Relaxed surfaces of AsSc3Li2S4 (R-3m)

Miller indices refer to the conventional cell with roughly a = 3.7 Å, c = 46.4 Å. A slab's termination, or an adsorbate's site, needn't be the most stable one. Unless it was free, the lattice is the bulk crystal's, which may come from another functional.

A (0 1 -1 14) slab (5 As, 10 Li, 20 S and 15 Sc atoms), relaxed in r2SCAN:
50
Lattice="3.7042 0 0 0 21.724 0 0 0 25.39" pbc="T T F"
S 0 9.359 7.476
Sc 1.852 11.067 7.783
S 0 0.203 7.904
As 0 13.039 7.865
Sc 1.852 1.929 8.272
S 0 3.68 8.329
Li 0 6.033 8.379
Sc 1.852 14.905 8.458
Li 0 19.048 8.546
S 0 16.647 8.584
S 1.852 6.941 9.756
Sc 0 8.787 9.927
S 1.852 19.694 10.135
Li 1.852 4.144 10.291
As 1.852 10.709 10.377
Sc 0 21.504 10.396
Li 1.852 17.084 10.486
S 1.852 1.563 10.745
Sc 0 12.655 10.656
S 1.852 14.43 10.941
S 0 4.715 12.151
Sc 1.852 6.519 12.337
S 0 17.537 12.437
Li 0 2.007 12.6
As 0 8.46 12.695
Sc 1.852 19.322 12.695
Li 0 14.913 12.79
S 0 21.107 12.953
Sc 1.852 10.401 13.053
S 0 12.206 13.239
S 1.852 2.49 14.449
S 1.852 15.358 14.645
Sc 0 4.266 14.734
Li 1.852 21.56 14.904
As 1.852 6.211 15.013
Sc 0 17.14 14.994
Li 1.852 12.777 15.099
S 1.852 18.951 15.255
Sc 0 8.134 15.463
S 1.852 9.979 15.634
S 0 0.274 16.806
Li 0 19.597 16.844
Sc 1.852 2.016 16.932
Li 0 10.887 17.011
S 0 13.241 17.061
Sc 1.852 14.992 17.118
As 0 3.882 17.525
S 0 16.717 17.486
Sc 1.852 5.853 17.607
S 0 7.561 17.914

A (0001) slab (2 As, 4 Li, 8 S and 6 Sc atoms), relaxed in r2SCAN with the first 10 atoms held:
20
Lattice="3.7042 0 0 0 6.4158 0 0 0 30.6423" pbc="T T F"
S 1.852 1.069 12.038
S 0 4.277 12.038
Li 0 0 13.678
Li 1.852 3.208 13.678
S 0 2.139 15.322
S 1.852 5.347 15.322
Sc 0 0 16.779
Sc 1.852 3.208 16.779
As 1.852 1.069 18.435
As 0 4.277 18.435
Li 0 0.004 7.898
S 0 2.086 9.105
S 1.852 5.389 9.062
Sc 1.852 3.192 10.464
Sc 0 0.01 10.656
Sc 0 2.129 19.993
Sc 1.852 5.365 20.197
S 0 0.057 21.536
S 1.852 3.164 21.572
Li 0 2.14 22.742

A (0 1 -1 11) slab (10 As, 20 Li, 40 S and 30 Sc atoms), relaxed in r2SCAN with the first 40 atoms held:
100
Lattice="7.4084 0 0 1.8521 19.6513 0 0 0 27.7491" pbc="T T F"
S 3.704 15.175 11.858
S 7.408 15.175 11.858
Sc 1.852 16.996 11.884
Sc 5.556 16.996 11.884
S 3.704 18.817 11.909
S 7.408 18.817 11.909
Li 3.704 12.582 12.59
Li 7.408 12.582 12.59
S 3.704 2.436 13.018
S 7.408 2.436 13.018
Sc 1.852 4.244 13.034
Sc 5.556 4.244 13.034
As 3.704 6.211 13.169
As 7.408 6.211 13.169
Sc 1.852 8.177 13.303
Sc 5.556 8.177 13.303
S 3.704 9.985 13.319
S 7.408 9.985 13.319
Li 1.852 19.491 13.747
Li 5.556 19.491 13.747
S 1.852 13.255 14.428
S 5.556 13.255 14.428
Sc 3.704 15.076 14.453
Sc 7.408 15.076 14.453
S 1.852 16.897 14.479
S 5.556 16.897 14.479
Li 1.852 10.662 15.159
Li 5.556 10.662 15.159
S 1.852 0.516 15.588
S 5.556 0.516 15.588
Sc 3.704 2.324 15.604
Sc 7.408 2.324 15.604
As 1.852 4.29 15.738
As 5.556 4.29 15.738
Sc 3.704 6.257 15.873
Sc 7.408 6.257 15.873
S 1.852 8.065 15.889
S 5.556 8.065 15.889
Li 3.704 17.571 16.317
Li 7.408 17.571 16.317
S 3.704 6.376 7.908
S 7.408 6.375 7.905
As 3.704 10.075 7.855
As 7.408 10.09 7.867
Sc 1.849 8.144 7.999
Sc 5.559 8.145 8
Sc 1.876 12.03 8.236
Sc 5.531 12.03 8.236
S 3.704 13.716 8.178
S 7.408 13.724 8.18
Li 7.408 16.011 8.17
Li 7.411 3.449 9.011
Li 3.702 3.451 9.009
S 1.828 17.197 9.249
S 5.579 17.198 9.25
S 3.69 1.056 9.286
S 7.423 1.056 9.286
Sc 3.704 18.956 9.434
Sc 7.408 19.004 9.47
Li 2.018 14.484 9.9
Li 5.387 14.484 9.901
S 1.852 4.334 10.44
S 5.556 4.331 10.44
Sc 3.704 6.194 10.405
Sc 7.409 6.193 10.406
As 1.851 8.136 10.619
As 5.557 8.135 10.621
Sc 3.704 10.105 10.689
Sc 7.408 10.111 10.68
S 1.856 11.879 10.768
S 5.552 11.88 10.767
Li 1.852 1.762 11.157
Li 5.555 1.778 11.195
S 3.709 11.394 16.891
S 7.403 11.394 16.891
Sc 1.852 13.191 17.02
Sc 5.557 13.2 17.012
S 3.702 15.049 17.015
S 7.411 15.049 17.018
Li 3.895 8.829 17.845
Li 7.219 8.831 17.844
Sc 1.853 0.327 18.101
Sc 5.556 0.321 18.1
S 5.554 18.25 18.197
S 1.854 18.251 18.197
Sc 1.852 4.167 18.316
Sc 5.556 4.211 18.345
As 3.714 2.265 18.47
As 7.399 2.265 18.471
S 3.68 5.983 18.489
S 7.433 5.983 18.489
Li 1.852 15.834 18.552
Li 5.556 15.828 18.556
Sc 3.724 11.359 19.398
Sc 7.389 11.36 19.399
Li 1.852 7.284 19.478
S 1.852 9.622 19.523
S 1.853 13.142 19.528
S 5.556 13.174 19.522
S 5.557 9.667 19.56

A (01-18) slab (4 As, 8 Li, 16 S and 12 Sc atoms), relaxed in r2SCAN:
40
Lattice="3.7042 0 0 0 17.9165 0 0 0 26.3295" pbc="T T F"
S 1.852 4.542 8.446
Li 0 17.767 8.383
Li 0 6.08 8.6
As 0 11.904 8.748
S 0 15.523 8.65
Sc 1.852 13.811 8.929
S 1.852 1.167 9.14
Sc 0 3.042 9.167
S 0 8.304 9.209
Sc 1.852 10.036 9.199
Li 1.852 16.282 10.467
S 1.852 13.985 11.438
S 0 3.094 11.62
Sc 0 12.17 11.616
Sc 1.852 1.299 11.799
Sc 0 8.214 11.81
As 1.852 10.241 11.795
S 0 17.428 11.974
S 1.852 6.545 12.175
Li 1.852 4.236 13.088
Li 0 14.748 13.241
S 0 12.439 14.154
S 1.852 1.557 14.355
As 0 8.743 14.535
Sc 1.852 10.771 14.52
Sc 0 17.685 14.531
Sc 1.852 6.814 14.714
S 1.852 15.891 14.71
S 0 5 14.892
Li 0 2.702 15.862
Sc 0 8.948 17.13
S 1.852 10.681 17.121
Sc 1.852 15.943 17.162
S 0 17.817 17.19
Sc 0 5.173 17.4
As 1.852 7.081 17.581
S 1.852 3.461 17.679
Li 1.852 12.905 17.729
Li 1.852 1.218 17.947
S 0 14.443 17.883
